Relaxed structures: P4/nmm HfSiS(001) on Fm-3m LiCl(100)

1 cell of HfSiS(001) on 1 of LiCl(100), with [010] along [011]; the film is strained by +2.2% and +2.2% in the plane and −1.3% along its normal. The learned potential PET-MAD placed the film on the substrate, for up to three pairs of terminations. DFT then relaxed up to 6 Å on each side of the interface, with the rest of the substrate held and the rest of the film rigid, and the same atoms of each slab alone.

The interface (8 Cl, 4 Hf, 8 Li, 4 S and 4 Si atoms), relaxed in r2SCAN+rVV10:
28
Lattice="3.5939 0 0 0 3.5939 0 0 0 48" pbc="T T F"
Cl 0.003 3.591 6.942
Li 1.8 1.8 7.118
Li 0.009 0.006 9.483
Cl 1.797 1.794 9.549
Cl 0 0 12.068
Li 1.797 1.797 12.068
Li 0 0 14.609
Cl 1.797 1.797 14.609
Cl 0 0 17.15
Li 1.797 1.797 17.15
Li 0 0 19.692
Cl 1.797 1.797 19.692
Li 1.796 1.796 22.248
Cl 3.593 3.593 22.213
Li 0 3.593 24.712
Cl 1.796 1.795 24.781
S 0.004 0 27.203
Hf 1.801 1.797 28.073
Si 1.801 0 30.193
Si 0.004 1.797 30.193
Hf 0.004 0 32.322
S 1.801 1.797 33.184
S 0.004 3.593 35.093
Hf 1.801 1.796 35.956
Si 0.002 1.798 38.068
Si 1.799 3.594 38.067
Hf 0.004 0 40.173
S 1.801 1.798 41.118

The strained slab of P4/nmm HfSiS(001) alone (4 Hf, 4 S and 4 Si atoms), relaxed in r2SCAN+rVV10:
12
Lattice="3.5939 0 0 0 3.5939 0 0 0 28" pbc="T T F"
S 0.009 3.588 7.021
Hf 1.806 1.791 7.966
Si 0.006 1.79 10.072
Si 1.803 3.589 10.071
Hf 0.008 3.587 12.183
S 1.806 1.789 13.046
S 0.009 3.586 14.954
Hf 1.806 1.789 15.817
Si 0.006 1.791 17.929
Si 1.803 3.586 17.928
Hf 0.009 3.587 20.034
S 1.806 1.79 20.979
